Relaxed surfaces of Sr4PbAs4 (P-43n)

Miller indices refer to the conventional cell with roughly a = 13.1 Å. A slab's termination, or an adsorbate's site, needn't be the most stable one. Unless it was free, the lattice is the bulk crystal's, which may come from another functional.

A (100) slab with As2Pb8 beyond the crystal's formula (As66Pb24Sr64), relaxed in r2SCAN+rVV10:
154
Lattice="13.0998 0 0 0 26.1995 0 0 0 35.0496" pbc="T T F"
Pb 12.957 19.957 10.228
Pb 13.03 0.052 10.569
Pb 6.624 3.301 10.648
Pb 0.052 12.963 10.559
Pb 6.498 9.763 10.651
Pb 6.655 16.288 10.679
As 2.541 20.025 10.709
Pb 6.378 22.918 10.657
Sr 1.83 4.547 12.272
Sr 11.279 8.52 12.275
Sr 1.986 17.377 12.311
As 11.684 18.168 12.279
As 1.341 21.413 12.253
As 1.452 1.422 12.405
As 5.003 4.606 12.438
As 8.112 8.439 12.43
As 11.657 11.648 12.42
As 1.509 14.343 12.422
Sr 10.986 21.829 12.4
As 11.605 24.858 12.445
As 8.155 14.942 12.523
As 7.953 21.509 12.473
As 8.015 1.921 12.561
As 5.097 11.116 12.57
As 5.16 17.537 12.636
As 5.049 24.313 12.576
As 11.487 5.025 12.663
As 1.622 8.018 12.655
Sr 4.683 1.296 12.805
Sr 8.461 11.786 12.787
Sr 4.73 14.241 12.818
Sr 8.356 24.993 12.799
Sr 11.288 14.897 12.916
Sr 4.819 20.758 12.907
Sr 11.193 1.9 12.992
Sr 8.319 5.29 12.977
Sr 4.797 7.763 12.977
Sr 1.916 11.142 12.994
Sr 8.337 18.333 12.961
Sr 1.908 24.513 12.955
Pb 0.031 19.638 14.019
Pb 0.002 6.528 14.144
Sr 1.289 1.757 15.619
Sr 4.637 4.624 15.622
Sr 8.465 8.431 15.614
Sr 11.822 11.314 15.611
Sr 1.306 14.757 15.609
As 1.489 17.967 15.626
As 11.6 21.278 15.591
Sr 8.418 21.537 15.626
Sr 11.812 24.474 15.612
As 1.503 4.875 15.682
As 11.602 8.186 15.674
Sr 7.828 14.989 15.695
Sr 4.634 17.686 15.686
Sr 5.263 24.258 15.736
Sr 7.845 1.885 15.764
Sr 5.255 11.164 15.765
As 8.348 11.563 15.85
As 4.745 1.483 15.872
As 4.729 14.588 15.881
As 8.363 24.65 15.866
As 8.116 4.987 16.02
As 4.982 8.064 16.02
As 11.31 14.79 16.022
As 8.186 18.093 16.038
As 4.942 21.148 16.002
As 1.8 24.429 16.034
As 11.303 1.647 16.076
As 1.809 11.406 16.086
Sr 11.255 4.814 16.254
Sr 1.845 8.241 16.262
Sr 11.312 17.909 16.314
Sr 1.802 21.306 16.361
Pb 6.55 6.528 17.525
Pb 9.802 13.087 17.48
Pb 6.55 19.619 17.525
Pb 3.281 26.155 17.503
Pb 9.819 26.155 17.547
Pb 3.297 13.087 17.569
Sr 1.788 17.909 18.735
Sr 11.298 21.306 18.688
Sr 1.845 4.814 18.795
Sr 11.255 8.241 18.788
As 1.797 1.647 18.974
As 4.984 4.987 19.03
As 8.118 8.064 19.029
As 11.291 11.406 18.963
As 1.79 14.79 19.028
As 4.913 18.093 19.011
As 8.158 21.148 19.048
As 11.3 24.429 19.016
As 8.355 1.483 19.178
As 4.751 11.563 19.2
As 8.371 14.588 19.169
As 4.737 24.65 19.184
Sr 5.255 1.885 19.286
Sr 7.845 11.164 19.285
Sr 7.837 24.258 19.314
Sr 11.811 1.757 19.431
Sr 8.463 4.624 19.428
As 11.597 4.875 19.368
As 1.498 8.186 19.375
Sr 4.635 8.431 19.436
Sr 1.278 11.314 19.438
Sr 11.794 14.757 19.441
Sr 5.272 14.989 19.355
Sr 8.466 17.686 19.364
As 11.61 17.967 19.424
Sr 4.682 21.537 19.423
Sr 1.288 24.474 19.438
As 1.499 21.278 19.458
Pb 13.098 6.528 20.906
Pb 13.069 19.638 21.031
Sr 1.907 1.9 22.058
Sr 4.781 5.29 22.073
Sr 8.303 7.763 22.073
Sr 11.183 11.142 22.055
Sr 1.811 14.897 22.133
Sr 4.763 18.333 22.088
Sr 8.281 20.758 22.143
Sr 11.192 24.513 22.095
Sr 8.417 1.296 22.244
Sr 8.37 14.241 22.232
Sr 4.639 11.786 22.262
Sr 4.744 24.993 22.251
As 1.613 5.025 22.386
As 11.478 8.018 22.394
As 7.94 17.537 22.414
As 5.085 1.921 22.488
As 8.003 11.116 22.48
As 4.944 14.942 22.527
As 8.051 24.313 22.473
As 11.648 1.422 22.645
As 8.097 4.606 22.611
As 4.988 8.439 22.62
As 1.443 11.648 22.63
As 11.591 14.343 22.628
As 5.146 21.509 22.577
Sr 2.114 21.829 22.65
As 1.494 24.858 22.604
Sr 11.114 17.377 22.739
Sr 11.27 4.547 22.778
Sr 1.821 8.52 22.775
As 1.416 18.168 22.771
As 11.758 21.413 22.797
As 10.559 20.025 24.34
Pb 6.476 3.301 24.402
Pb 6.601 9.763 24.398
Pb 6.444 16.288 24.371
Pb 6.721 22.918 24.393
Pb 0.07 0.052 24.48
Pb 13.048 12.963 24.49
Pb 0.142 19.957 24.822

A (100) slab with As2Pb8 beyond the crystal's formula (As66Pb24Sr64, net moment 1.5 μB), relaxed in r2SCAN+rVV10:
154
Lattice="13.0998 0 0 0 26.1995 0 0 0 35.0496" pbc="T T F"
Pb 12.985 19.981 10.222
Pb 13.032 0.05 10.571
Pb 0.038 12.969 10.559
Pb 6.631 3.307 10.653
Pb 6.503 9.772 10.65
Pb 6.636 16.284 10.653
As 2.563 20.04 10.716
Pb 6.348 22.903 10.662
Sr 1.825 4.549 12.278
Sr 11.276 8.534 12.281
Sr 2.009 17.37 12.298
As 11.692 18.191 12.265
As 1.36 21.403 12.279
As 1.448 1.42 12.41
As 5.002 4.603 12.438
As 8.11 8.438 12.429
As 11.655 11.651 12.428
As 1.505 14.342 12.41
Sr 10.978 21.806 12.395
As 11.608 24.847 12.437
As 7.947 21.524 12.472
As 8.014 1.917 12.56
As 5.092 11.107 12.563
As 8.158 14.943 12.553
As 5.052 24.332 12.577
As 11.488 5.017 12.672
As 1.622 8.019 12.658
As 5.143 17.543 12.675
Sr 4.682 1.301 12.811
Sr 8.457 11.807 12.797
Sr 4.763 14.264 12.769
Sr 8.352 24.982 12.798
Sr 11.272 14.906 12.92
Sr 8.288 18.282 12.92
Sr 4.829 20.726 12.931
Sr 11.189 1.895 12.994
Sr 8.325 5.3 12.982
Sr 4.798 7.767 12.977
Sr 1.915 11.154 12.994
Sr 1.915 24.511 12.956
Pb 0.038 19.627 14.014
Pb 0 6.532 14.144
Sr 1.288 1.759 15.622
Sr 4.635 4.629 15.625
Sr 8.463 8.436 15.615
Sr 11.821 11.32 15.617
Sr 1.31 14.748 15.594
As 1.472 17.973 15.629
As 11.62 21.273 15.581
Sr 8.423 21.516 15.621
Sr 11.812 24.471 15.604
As 1.501 4.875 15.681
As 11.6 8.185 15.676
Sr 7.822 14.994 15.682
Sr 4.625 17.68 15.688
Sr 5.269 24.251 15.737
Sr 7.846 1.887 15.764
Sr 5.255 11.171 15.757
As 4.746 1.484 15.878
As 8.35 11.558 15.86
As 4.72 14.584 15.86
As 8.371 24.641 15.866
As 8.115 4.985 16.021
As 4.981 8.063 16.019
As 11.315 14.785 16.034
As 8.19 18.102 16.03
As 4.941 21.152 16.02
As 1.799 24.433 16.041
As 11.3 1.641 16.079
As 1.81 11.411 16.088
Sr 11.254 4.816 16.255
Sr 1.845 8.249 16.26
Sr 11.307 17.902 16.311
Sr 1.806 21.304 16.367
Pb 6.55 6.531 17.525
Pb 9.794 13.094 17.484
Pb 6.55 19.608 17.525
Pb 3.285 26.151 17.503
Pb 9.815 26.151 17.547
Pb 3.305 13.094 17.565
Sr 1.793 17.902 18.738
Sr 11.294 21.304 18.683
Sr 1.845 4.816 18.795
Sr 11.255 8.249 18.79
As 1.8 1.641 18.971
As 4.985 4.985 19.029
As 8.119 8.063 19.03
As 11.289 11.411 18.961
As 1.784 14.785 19.016
As 4.91 18.102 19.019
As 8.159 21.152 19.03
As 11.301 24.433 19.009
As 8.354 1.484 19.172
As 4.75 11.558 19.19
As 8.38 14.584 19.19
As 4.728 24.641 19.184
Sr 5.254 1.887 19.286
Sr 7.845 11.171 19.292
Sr 7.83 24.251 19.313
Sr 11.812 1.759 19.427
Sr 8.464 4.629 19.424
As 11.598 4.875 19.369
As 1.5 8.185 19.373
Sr 4.637 8.436 19.434
Sr 1.279 11.32 19.433
Sr 5.278 14.994 19.367
Sr 8.475 17.68 19.361
As 11.628 17.973 19.421
Sr 4.677 21.516 19.429
Sr 1.288 24.471 19.446
Sr 11.79 14.748 19.456
As 1.48 21.273 19.469
Pb 0 6.532 20.905
Pb 13.062 19.627 21.036
Sr 1.91 1.895 22.056
Sr 4.774 5.3 22.068
Sr 8.302 7.767 22.072
Sr 11.185 11.154 22.056
Sr 1.828 14.906 22.129
Sr 4.811 18.282 22.129
Sr 8.271 20.726 22.119
Sr 11.185 24.511 22.093
Sr 8.418 1.301 22.238
Sr 4.642 11.807 22.253
Sr 8.337 14.264 22.281
Sr 4.748 24.982 22.252
As 1.612 5.017 22.378
As 11.478 8.019 22.392
As 7.956 17.543 22.375
As 5.085 1.917 22.489
As 8.008 11.107 22.487
As 4.942 14.943 22.496
As 8.048 24.332 22.473
As 11.652 1.42 22.64
As 8.097 4.603 22.611
As 4.99 8.438 22.621
As 1.445 11.651 22.621
As 11.595 14.342 22.64
As 5.153 21.524 22.578
As 1.492 24.847 22.613
Sr 2.122 21.806 22.654
Sr 11.274 4.549 22.772
Sr 1.823 8.534 22.769
Sr 11.091 17.37 22.752
As 1.408 18.191 22.785
As 11.74 21.403 22.771
As 10.537 20.04 24.334
Pb 6.469 3.307 24.397
Pb 6.596 9.772 24.399
Pb 6.464 16.284 24.397
Pb 6.752 22.903 24.388
Pb 0.068 0.05 24.479
Pb 13.061 12.969 24.491
Pb 0.115 19.981 24.827

A (100) slab with Pb6 beyond the crystal's formula (As96Pb30Sr96), relaxed in r2SCAN+rVV10:
222
Lattice="18.5259 0 0 0 18.5259 0 0 0 38.1297" pbc="T T F"
Pb 8.68 0.748 8.931
As 5.987 1.812 8.941
Pb 2.135 2.204 8.884
Pb 0.011 9.312 8.856
Pb 11.607 11.566 8.92
Pb 16.083 16.174 8.889
Pb 6.828 6.784 8.978
Sr 1.887 13.696 10.526
Sr 7.307 14.014 10.503
Sr 11.184 4.973 10.621
As 4.246 2.094 10.676
Sr 16.745 5.036 10.692
As 0.142 7.331 10.74
As 18.417 11.289 10.703
As 9.532 11.732 10.701
As 18.192 16.009 10.689
As 9.131 16.536 10.686
As 0.16 2.443 10.759
As 8.938 6.97 10.762
As 4.899 7.067 10.835
As 13.563 11.51 10.826
As 4.381 15.92 10.789
As 14.162 16.376 10.795
As 9.818 2.298 10.87
As 4.686 11.631 10.92
Sr 7.126 3.894 11.032
Sr 2.452 5.125 11.015
As 13.889 6.742 10.987
Sr 16.076 13.424 11.111
Sr 11.549 14.376 11.087
Sr 11.558 18.312 11.138
Sr 15.824 9.262 11.232
Sr 7.121 9.597 11.224
Sr 2.086 18.014 11.165
Sr 6.449 18.146 11.24
Sr 16.557 0.108 11.346
Sr 11.412 8.971 11.28
Sr 2.677 9.266 11.275
Pb 13.948 4.2 12.16
Pb 4.59 13.828 12.389
Sr 9.683 2.191 13.928
Sr 0.005 2.714 13.903
As 11.776 4.522 13.919
As 16.117 4.682 13.884
Sr 9.28 6.536 13.918
Sr 18.207 7.107 13.935
Sr 0.289 11.36 13.892
Sr 9.229 11.954 13.885
As 2.36 13.723 13.937
As 6.827 14.004 13.917
Sr 18.52 15.758 13.924
Sr 8.914 16.362 13.852
Sr 4.224 2.318 14.021
Sr 5.112 6.854 13.983
Sr 13.425 11.617 14.036
Sr 14.295 16.146 14.023
As 6.977 4.368 14.126
As 2.321 4.815 14.1
As 16.206 13.656 14.166
As 11.531 14.105 14.156
As 2.173 18.459 14.208
As 16.265 0.029 14.341
As 6.757 0.058 14.297
Sr 13.818 6.957 14.335
As 11.481 9.187 14.316
As 7.069 9.286 14.292
As 16.027 9.308 14.317
As 11.765 18.422 14.271
As 2.451 9.159 14.354
Sr 4.716 11.344 14.506
Sr 4.501 16.338 14.53
Sr 13.963 2.168 14.719
Pb 6.967 2.272 15.787
Pb 2.368 6.907 15.785
Pb 9.267 9.255 15.798
Pb 16.173 11.528 15.804
Pb 11.566 16.224 15.801
Pb 0.002 18.518 15.77
Sr 16.491 4.519 17.022
Sr 11.333 4.728 17.032
Sr 7.204 13.783 17.023
Sr 2.049 13.935 17.049
As 0.027 2.156 17.327
As 9.157 2.442 17.323
As 0.144 6.766 17.288
As 9.259 7.058 17.318
As 9.257 11.438 17.328
As 18.388 11.685 17.292
As 9.374 16.06 17.325
As 18.521 16.319 17.285
As 4.848 2.235 17.431
Sr 6.882 5.031 17.537
As 14.02 6.808 17.523
As 4.436 6.95 17.46
As 14.093 11.522 17.464
Sr 11.643 13.448 17.546
Sr 16.112 14.305 17.532
As 13.673 16.236 17.454
Sr 2.415 4.164 17.558
Sr 11.988 9.205 17.646
As 4.528 11.623 17.597
As 4.738 16.092 17.606
Sr 11.393 0.307 17.743
As 13.81 2.339 17.723
Sr 16.381 8.867 17.68
Sr 6.569 9.24 17.68
Sr 2.134 9.573 17.682
Sr 7.108 18.16 17.698
Sr 2.696 18.487 17.681
Sr 15.853 18.482 17.713
Pb 13.907 4.642 19.069
Pb 4.649 13.849 19.061
Sr 18.185 2.144 20.447
Sr 0.01 6.552 20.434
Sr 9.599 7.118 20.436
Sr 8.889 11.383 20.44
Sr 18.492 11.912 20.415
As 2.351 13.956 20.414
Sr 0.332 16.371 20.401
Sr 9.29 2.681 20.466
As 16.14 4.534 20.529
As 11.671 4.744 20.529
Sr 9.212 15.774 20.489
Sr 5.063 2.353 20.582
Sr 4.196 6.82 20.587
Sr 14.328 11.652 20.589
As 6.819 13.742 20.603
Sr 13.472 16.121 20.595
As 2.267 4.385 20.7
As 6.982 4.795 20.673
As 11.544 13.685 20.674
As 16.256 14.104 20.669
As 2.469 0.076 20.814
As 6.792 9.088 20.837
As 2.179 9.206 20.803
As 16.348 9.248 20.817
As 11.717 9.382 20.802
As 16.094 18.396 20.844
As 7.079 18.498 20.815
As 11.47 18.514 20.835
Sr 13.816 2.055 21.098
Sr 13.966 7.21 21.088
Sr 4.541 11.264 21.105
Sr 4.748 16.422 21.104
Pb 2.306 2.267 22.347
Pb 6.942 6.865 22.343
Pb 11.552 11.587 22.31
Pb 16.25 16.192 22.346
Pb 9.274 18.496 22.341
Pb 0.011 9.235 22.353
Sr 2.19 13.79 23.416
Sr 11.378 4.53 23.623
Sr 16.371 4.747 23.602
As 9.319 2.173 23.839
As 0.088 2.484 23.835
As 9.191 6.79 23.774
As 0.042 11.494 23.787
As 9.335 11.731 23.806
Sr 6.977 13.939 23.794
As 9.2 16.278 23.816
As 18.49 7.07 23.924
As 18.451 15.989 23.867
As 4.397 2.257 24.01
As 4.844 6.914 24.028
As 13.676 11.553 23.956
As 14.128 16.227 23.983
Sr 6.881 4.122 24.147
Sr 2.344 5.012 24.111
Sr 16.163 13.465 24.114
Sr 11.634 14.335 24.089
Sr 11.986 0.017 24.242
As 14.038 2.419 24.214
As 13.755 6.886 24.193
Sr 11.388 8.955 24.236
Sr 2.733 9.225 24.227
Sr 15.788 9.251 24.208
Sr 7.13 9.554 24.192
As 4.701 11.642 24.245
As 4.542 15.982 24.216
Sr 2.214 18.077 24.21
Sr 6.555 18.475 24.214
Sr 16.389 0.329 24.279
Pb 13.86 4.653 25.742
Pb 4.223 13.811 25.973
Sr 0.134 11.21 26.784
Sr 9.623 2.118 26.906
Sr 18.169 2.795 26.891
Sr 9.293 6.562 26.852
Sr 9.287 11.937 26.894
Sr 8.996 16.35 26.85
Sr 18.042 7.157 26.967
Sr 13.448 11.69 27.015
Sr 14.399 16.217 27.048
Sr 18.335 16.204 26.998
Sr 3.917 2.108 27.102
Sr 5.151 6.783 27.114
As 6.766 13.87 27.141
As 11.659 4.555 27.206
As 7.095 4.339 27.296
As 15.946 4.864 27.348
As 16.398 13.603 27.338
As 11.533 14.201 27.303
As 2.323 17.941 27.268
As 16.563 0.109 27.447
As 6.995 0.298 27.368
As 2.466 9.079 27.372
As 7.356 9.094 27.387
As 11.314 9.349 27.425
As 16.035 9.576 27.44
Sr 5.061 11.015 27.437
As 11.758 18.233 27.429
As 2.117 4.994 27.456
Sr 4.999 16.576 27.513
Sr 14.039 1.934 27.627
Sr 13.722 7.355 27.604
Pb 0.766 0.559 29.198
Pb 6.81 2.409 29.151
As 1.836 3.252 29.188
Pb 2.232 7.105 29.248
Pb 16.197 11.68 29.243
Pb 11.589 16.157 29.209
Pb 9.337 9.226 29.271

A (100) slab with As2Pb8Sr8 beyond the crystal's formula (As90Pb30Sr96), relaxed in r2SCAN+rVV10:
216
Lattice="18.5259 0 0 0 18.5259 0 0 0 35.0496" pbc="T T F"
Pb 9.255 0.047 7.321
Pb 0.067 9.369 7.261
Pb 2.348 2.308 7.377
Pb 6.874 6.958 7.384
Pb 11.573 11.713 7.35
Pb 16.099 16.315 7.383
Sr 1.781 14.083 9.11
Sr 7.491 14.318 9.119
As 9.212 2.044 9.195
As 0.271 2.407 9.218
Sr 10.866 4.592 9.177
Sr 16.909 4.785 9.167
As 9.008 6.949 9.246
As 0.004 7.325 9.207
As 0.095 11.407 9.169
As 9.425 11.79 9.191
As 9.4 16.612 9.25
As 4.306 2.244 9.311
As 13.567 11.479 9.299
As 18.183 16.193 9.263
As 4.921 7.173 9.35
As 4.569 15.953 9.391
As 14.169 16.433 9.355
Sr 6.777 4.211 9.531
Sr 2.492 5.083 9.548
Sr 16.077 13.57 9.527
Sr 11.718 14.379 9.557
Sr 11.208 9.256 9.726
Sr 7.226 9.458 9.747
Sr 16.122 9.562 9.722
Sr 2.173 18.204 9.69
Sr 6.566 18.52 9.684
Sr 16.501 0.222 9.803
Sr 2.466 9.147 9.781
Sr 11.82 18.493 9.813
Pb 13.905 4.228 10.405
Pb 4.669 13.443 10.566
As 16.049 4.685 12.233
As 11.737 4.472 12.25
As 2.469 13.729 12.315
As 6.809 13.96 12.32
Sr 9.561 2.151 12.38
Sr 0.007 2.686 12.379
Sr 9.297 6.544 12.389
Sr 18.173 7.09 12.394
Sr 0.344 11.468 12.376
Sr 9.22 12.017 12.362
Sr 0.026 15.81 12.408
Sr 8.917 16.384 12.421
Sr 4.169 2.341 12.494
Sr 5.081 6.912 12.519
Sr 13.442 11.616 12.488
Sr 14.342 16.165 12.527
As 6.979 4.418 12.605
As 2.276 4.853 12.604
As 16.242 13.662 12.6
As 11.55 14.115 12.622
As 6.741 0.049 12.771
As 16.288 0.06 12.819
As 2.472 9.231 12.831
As 11.51 9.164 12.751
As 7.027 9.341 12.775
As 15.999 9.273 12.764
Sr 4.528 16.212 12.753
As 2.196 18.446 12.757
Sr 13.796 6.887 12.881
As 11.723 18.487 12.859
Sr 13.974 2.197 13.07
Sr 4.708 11.452 13.185
Pb 6.912 2.286 14.249
Pb 9.273 9.28 14.229
Pb 16.186 11.527 14.242
Pb 0 0.003 14.278
Pb 2.325 6.956 14.273
Pb 11.594 16.213 14.289
Sr 16.466 4.519 15.431
Sr 11.327 4.693 15.47
Sr 7.208 13.808 15.465
Sr 2.074 13.975 15.481
As 9.267 7.071 15.743
As 0.005 2.194 15.794
As 9.131 2.456 15.756
As 0.096 6.783 15.772
As 9.273 11.447 15.779
As 18.403 11.709 15.753
As 9.365 16.066 15.78
As -0.001 16.316 15.77
As 4.83 2.265 15.919
As 4.433 6.984 15.92
As 14.096 11.512 15.91
As 4.761 16.066 15.943
As 13.695 16.229 15.934
Sr 2.396 4.189 16.015
Sr 6.872 5.05 15.992
As 14.022 6.804 15.97
Sr 11.665 13.44 16.009
Sr 16.133 14.297 15.994
As 13.794 2.378 16.105
Sr 11.986 9.206 16.115
Sr 7.089 18.162 16.15
Sr 2.74 18.466 16.104
Sr 11.384 0.341 16.176
Sr 16.363 8.893 16.151
Sr 6.592 9.247 16.17
Sr 2.123 9.589 16.182
As 4.538 11.621 16.188
Sr 15.825 18.515 16.161
Pb 13.927 4.633 17.519
Pb 4.649 13.929 17.531
Sr 18.16 2.177 18.909
Sr 9.243 2.669 18.882
As 11.618 4.744 18.859
Sr 18.463 6.521 18.942
Sr 9.59 7.143 18.861
Sr 8.896 11.434 18.896
Sr 0.002 11.965 18.89
As 2.389 14.024 18.943
Sr 9.219 15.805 18.933
Sr 0.345 16.414 18.878
Sr 5.057 2.387 19.046
Sr 4.197 6.862 19.048
Sr 14.303 11.64 19.041
As 2.268 4.437 19.139
As 16.061 4.518 19.11
As 6.987 4.835 19.123
As 11.514 13.682 19.136
As 6.814 13.796 19.082
As 16.232 14.083 19.12
Sr 13.447 16.107 19.055
As 2.473 0.127 19.262
As 6.8 9.16 19.308
As 2.192 9.252 19.276
As 16.315 9.25 19.267
As 11.72 9.375 19.272
As 16.077 18.413 19.294
As 7.068 18.515 19.288
As 11.447 18.503 19.285
Sr 13.808 2.047 19.562
Sr 13.972 7.181 19.592
Sr 4.524 11.33 19.577
Sr 4.696 16.469 19.62
Pb 2.295 2.338 20.787
Pb 6.968 6.925 20.791
Pb 18.519 9.253 20.775
Pb 11.537 11.587 20.796
Pb 16.223 16.178 20.772
Pb 9.27 18.505 20.818
Sr 11.453 4.54 21.863
Sr 2.204 13.807 21.978
As 9.241 6.776 22.224
As 0.06 11.495 22.225
Sr 6.895 13.989 22.17
As 18.497 16.056 22.197
As 9.332 2.226 22.27
As 0.057 2.508 22.274
Sr 16.211 4.724 22.298
As 18.438 7.058 22.297
As 9.282 11.778 22.279
As 9.165 16.274 22.306
As 4.419 2.275 22.444
As 4.855 6.977 22.447
As 13.662 11.53 22.448
As 14.116 16.221 22.43
Sr 6.907 4.172 22.536
Sr 16.16 13.43 22.524
Sr 16.382 0.339 22.629
Sr 2.337 5.084 22.551
Sr 15.807 9.224 22.645
Sr 11.611 14.331 22.56
Sr 12.015 0.029 22.683
As 13.957 2.446 22.725
As 13.726 6.785 22.739
Sr 11.466 8.914 22.676
Sr 2.691 9.255 22.661
Sr 7.087 9.617 22.654
Sr 2.15 18.228 22.675
Sr 6.549 18.492 22.669
As 4.688 11.74 22.811
As 4.476 16.053 22.804
Pb 13.441 4.582 24.484
Pb 4.234 13.882 24.644
Sr 0.22 11.278 25.243
Sr 18.493 15.96 25.241
Sr 9.459 2.031 25.302
Sr 9.145 6.791 25.273
Sr 9.559 11.66 25.325
Sr 9.255 16.573 25.329
Sr 18.521 2.689 25.364
Sr 18.203 7.081 25.36
Sr 4.211 2.482 25.519
Sr 5.08 6.767 25.501
Sr 13.567 11.703 25.523
Sr 14.378 16.061 25.494
As 7.171 4.336 25.701
As 15.952 4.684 25.658
As 2.243 4.951 25.737
As 16.433 13.61 25.696
As 11.477 14.212 25.75
As 6.949 0.251 25.809
As 2.407 8.985 25.826
As 7.324 9.254 25.842
As 16.191 9.596 25.786
As 16.612 18.38 25.799
As 2.044 0.046 25.857
Sr 14.317 1.762 25.929
Sr 14.08 7.471 25.942
As 11.405 9.161 25.882
Sr 4.783 10.876 25.878
Sr 4.592 16.919 25.878
As 11.789 18.356 25.858
Pb 0.046 0.001 27.729
Pb 6.96 2.385 27.668
Pb 2.306 6.91 27.669
Pb 16.314 11.68 27.667
Pb 11.714 16.207 27.699
Pb 9.367 9.194 27.788
